Relaxed crystal structures

Na2CrF4 (P21/c), relaxed in r2SCANh:
{"group": "P2_1/c", "cell": {"a": 3.35, "b": 9.34, "c": 5.625, "beta": 92.86}, "sites": [["Na", "4e", 0.4874, 0.1822, 0.5779], ["Cr", "2a", 0, 0, 0], ["F", "4e", 0.007, 0.6954, 0.6323], ["F", "4e", 0.4307, 0.0486, 0.2411]]}
